Relaxed surfaces of Zr4PtSi4 (C2/m)

Miller indices refer to the conventional cell with roughly a = 10.0 Å, b = 3.9 Å, c = 8.8 Å, beta = 111.8°. A slab's termination, or an adsorbate's site, needn't be the most stable one. Unless it was free, the lattice is the bulk crystal's, which may come from another functional.

A (112) slab (5 Pt, 20 Si and 20 Zr atoms), relaxed in r2SCAN:
45
Lattice="5.3033 0 0 -0.0091 11.5917 0 0 0 26.2682" pbc="T T F"
Si 2.609 8.485 7.452
Si 3.978 3.364 7.597
Zr 3.876 6.057 7.921
Zr 5.194 0.907 8.06
Pt 2.73 10.759 8.157
Si 1.186 6.736 8.326
Zr 5.17 9.149 8.308
Si 2.575 1.58 8.419
Zr 1.227 3.98 8.454
Si 1.148 10.916 9.987
Si 2.578 5.781 10.237
Zr 2.537 8.51 10.313
Zr 3.882 3.322 10.404
Pt 1.246 1.676 10.583
Zr 3.804 0.061 10.788
Zr 5.169 6.443 10.913
Si 5.085 9.214 11.025
Si 1.273 4.022 11.197
Si 5.11 1.825 12.531
Si 1.248 8.256 12.726
Zr 1.19 11.02 12.804
Zr 2.537 5.82 12.965
Pt 5.159 4.178 13.134
Zr 2.477 2.536 13.304
Si 3.766 0.101 13.542
Zr 3.814 8.928 13.464
Si 5.207 6.531 13.738
Si 3.741 4.334 15.071
Si 5.223 10.734 15.243
Zr 5.148 1.913 15.355
Zr 1.21 8.296 15.481
Pt 3.768 6.68 15.686
Zr 1.132 5.034 15.865
Si 2.436 2.576 16.031
Zr 2.468 11.438 15.955
Si 3.857 9.032 16.281
Zr 3.787 4.376 17.814
Si 2.439 6.777 17.849
Si 3.828 1.62 17.942
Zr 5.138 10.798 17.96
Pt 2.275 9.189 18.111
Zr 5.123 7.449 18.208
Zr 1.138 2.3 18.347
Si 1.036 4.993 18.671
Si 2.396 11.463 18.817

A (001) slab (2 Pt, 8 Si and 8 Zr atoms), relaxed in r2SCAN with the first 7 atoms held:
18
Lattice="3.8024 0 0 -1.9012 4.9508 0 0 0 29.6385" pbc="T T F"
Pt 0 1.455 12.59
Si 1.901 2.26 13.853
Zr 0 4.333 13.888
Zr 0 1.487 15.75
Si 1.901 3.691 15.776
Si 1.901 2.131 17.654
Zr 0 4.334 17.681
Si 1.901 0.646 7.455
Zr 1.901 3.54 7.662
Zr 0 1.43 9.39
Si 0 4.182 9.409
Si 1.901 0.659 11.332
Zr 1.901 3.533 11.288
Zr 0 1.497 19.542
Si 1.901 3.597 19.585
Pt 0 4.376 20.896
Zr 1.901 2.251 22.017
Si 0 0.296 22.163

A (20-1) slab (3 Pt, 12 Si and 12 Zr atoms), relaxed in r2SCAN:
27
Lattice="3.8024 0 0 1.9012 8.4986 0 0 0 28.3547" pbc="T T F"
Si 3.802 2.357 7.516
Zr 1.901 4.176 7.827
Si 1.901 7.052 8.233
Zr 1.901 0.647 8.531
Pt 3.802 6.066 9.397
Zr 3.802 2.963 10.209
Si 1.901 5.009 10.47
Zr 1.901 7.786 11.053
Si 1.901 1.262 11.22
Si 1.901 3.468 12.324
Zr 3.802 5.469 12.476
Si 3.802 8.246 13.077
Zr 3.802 1.776 13.387
Pt 1.901 7.221 14.177
Zr 1.901 4.167 14.968
Si 3.802 6.195 15.277
Zr 1.901 0.474 15.878
Si 3.802 2.474 16.031
Si 3.802 4.681 17.135
Zr 1.901 6.655 17.301
Si 3.802 0.934 17.884
Zr 1.901 2.979 18.145
Pt 3.802 8.375 18.957
Zr 3.802 5.295 19.824
Si 1.901 7.389 20.121
Zr 3.802 1.766 20.527
Si 1.901 3.586 20.839

A (31-3) slab (5 Pt, 20 Si and 20 Zr atoms), relaxed in r2SCAN:
45
Lattice="7.5525 0 0 2.9699 9.7947 0 0 0 24.2592" pbc="T T F"
Si 1.835 2.84 7.639
Zr 6.586 2.972 7.666
Zr 6.786 8.195 7.71
Si 5.722 0.374 7.862
Si 5.855 5.645 7.939
Si 9.585 7.962 7.86
Pt 3.923 4.18 8.067
Zr 0.901 0.257 8.422
Zr 8.602 5.473 8.429
Zr 3.75 1.627 9.459
Zr 3.86 6.888 9.613
Si 6.533 1.444 9.907
Pt 0.957 2.905 10.02
Si 6.716 6.645 10.017
Si 5.688 8.909 10.016
Si 2.902 4.304 10.193
Zr 8.57 8.667 10.399
Zr 5.739 4.141 10.494
Zr 0.882 0.266 11.697
Zr 8.523 5.541 11.778
Si 3.656 0.156 11.966
Pt 5.635 1.539 12.13
Si 3.854 5.334 12.131
Si 2.833 7.538 12.128
Si 7.614 2.921 12.293
Zr 5.717 7.331 12.481
Zr 2.835 2.811 12.562
Zr 8.501 8.731 13.766
Zr 5.67 4.205 13.86
Si 3.786 8.568 14.066
Pt 2.761 0.173 14.24
Si 8.552 3.963 14.244
Si 7.524 6.227 14.242
Si 4.737 1.633 14.353
Zr 2.827 5.984 14.647
Zr 7.52 1.45 14.8
Zr 2.816 2.82 15.837
Zr 5.638 7.399 15.83
Pt 2.765 8.692 16.192
Si 8.385 7.228 16.32
Si 5.548 2.703 16.397
Si 4.655 4.91 16.399
Zr 7.454 4.677 16.549
Zr 4.684 0.106 16.594
Si 1.882 0.237 16.621
